Relaxed structures: P63/mmc Zr2N2S(0001) on P41212 SiO2(101)

7 cells of Zr2N2S(0001) on 2 of SiO2(101), with [1-540] along [1-1-1]; the film is strained by +3.7% and +2.2% in the plane and −1.9% along its normal. The learned potential PET-MAD placed the film on the substrate, for up to three pairs of terminations. DFT then relaxed up to 6 Å on each side of the interface, with the rest of the substrate held and the rest of the film rigid, and the same atoms of each slab alone.

The strained slab of P63/mmc Zr2N2S(0001) alone (56 N, 28 S and 56 Zr atoms), relaxed in r2SCAN+rVV10:
140
Lattice="4.9536 8.4577 0 -4.9536 8.4577 0 0 0 38.4" pbc="T T F"
N -1.091 2.871 7.437
N -0.383 6.495 7.437
N 3.155 7.704 7.437
N -3.215 8.911 7.437
N 0.324 10.12 7.437
N -2.506 12.536 7.437
N 1.032 13.745 7.437
Zr -0.386 0.859 7.912
Zr 0.321 4.484 7.912
Zr -2.51 6.901 7.912
Zr 1.029 8.108 7.912
Zr -1.801 10.526 7.912
Zr 1.736 11.734 7.912
Zr -1.094 14.15 7.912
S 1.032 2.467 9.769
S -1.798 4.884 9.768
S 1.74 6.092 9.769
S -1.091 8.508 9.768
S 2.447 9.717 9.768
S -0.383 12.133 9.768
S 0.324 15.758 9.768
Zr -0.376 0.851 11.634
Zr 0.332 4.475 11.634
Zr -2.498 6.892 11.634
Zr 1.04 8.1 11.634
Zr -1.791 10.517 11.634
Zr 1.748 11.725 11.634
Zr -1.083 14.141 11.634
N -1.089 2.868 12.046
N -0.381 6.493 12.046
N 3.157 7.701 12.046
N -3.212 8.909 12.046
N 0.326 10.118 12.046
N -2.504 12.534 12.046
N 1.034 13.742 12.046
N -0.367 0.845 13.765
N 0.34 4.469 13.765
N -2.49 6.886 13.765
N 1.048 8.094 13.765
N -1.783 10.511 13.765
N 1.756 11.719 13.765
N -1.075 14.135 13.765
Zr -1.08 2.864 14.176
Zr -0.373 6.489 14.176
Zr 3.166 7.697 14.176
Zr -3.203 8.905 14.176
Zr 0.335 10.114 14.176
Zr -2.496 12.53 14.176
Zr 1.043 13.738 14.176
S 1.051 2.454 16.051
S -1.78 4.87 16.051
S 1.758 6.078 16.051
S -1.072 8.495 16.051
S 2.466 9.703 16.051
S -0.365 12.12 16.051
S 0.343 15.744 16.051
Zr -1.081 2.861 17.925
Zr -0.373 6.486 17.925
Zr 3.165 7.694 17.925
Zr -3.204 8.902 17.925
Zr 0.335 10.11 17.925
Zr -2.496 12.527 17.925
Zr 1.042 13.735 17.925
N -0.366 0.842 18.336
N 0.341 4.466 18.336
N -2.489 6.883 18.336
N 1.049 8.091 18.336
N -1.782 10.508 18.336
N 1.757 11.716 18.336
N -1.074 14.132 18.336
N -1.088 2.865 20.064
N -0.38 6.49 20.064
N 3.158 7.698 20.064
N -3.211 8.906 20.064
N 0.327 10.115 20.064
N -2.503 12.531 20.064
N 1.035 13.739 20.064
Zr -0.375 0.846 20.476
Zr 0.333 4.471 20.476
Zr -2.498 6.887 20.476
Zr 1.041 8.096 20.476
Zr -1.79 10.512 20.476
Zr 1.748 11.72 20.476
Zr -1.082 14.137 20.476
S 1.033 2.464 22.35
S -1.798 4.88 22.35
S 1.74 6.089 22.35
S -1.09 8.505 22.35
S 2.448 9.713 22.35
S -0.383 12.13 22.35
S 0.325 15.755 22.35
Zr -0.374 0.85 24.223
Zr 0.334 4.475 24.223
Zr -2.497 6.891 24.223
Zr 1.041 8.099 24.223
Zr -1.789 10.516 24.223
Zr 1.749 11.724 24.223
Zr -1.082 14.141 24.223
N -1.089 2.869 24.635
N -0.381 6.494 24.635
N 3.157 7.702 24.635
N -3.212 8.91 24.635
N 0.326 10.118 24.635
N -2.504 12.535 24.635
N 1.034 13.743 24.635
N -0.367 0.845 26.363
N 0.34 4.469 26.363
N -2.49 6.886 26.363
N 1.048 8.094 26.363
N -1.783 10.511 26.363
N 1.756 11.719 26.363
N -1.075 14.135 26.363
Zr -1.084 2.866 26.762
Zr -0.376 6.49 26.762
Zr 3.162 7.699 26.762
Zr -3.207 8.907 26.762
Zr 0.332 10.115 26.762
Zr -2.499 12.532 26.762
Zr 1.039 13.74 26.762
S 1.05 2.454 28.637
S -1.781 4.87 28.637
S 1.758 6.078 28.637
S -1.073 8.495 28.637
S 2.465 9.703 28.637
S -0.365 12.12 28.637
S 0.342 15.744 28.637
Zr -1.077 2.86 30.485
Zr -0.369 6.485 30.485
Zr 3.169 7.693 30.485
Zr -3.2 8.901 30.485
Zr 0.339 10.11 30.485
Zr -2.492 12.526 30.485
Zr 1.046 13.734 30.485
N -0.367 0.845 30.973
N 0.341 4.47 30.973
N -2.49 6.886 30.973
N 1.049 8.095 30.973
N -1.782 10.511 30.973
N 1.756 11.72 30.973
N -1.074 14.136 30.973
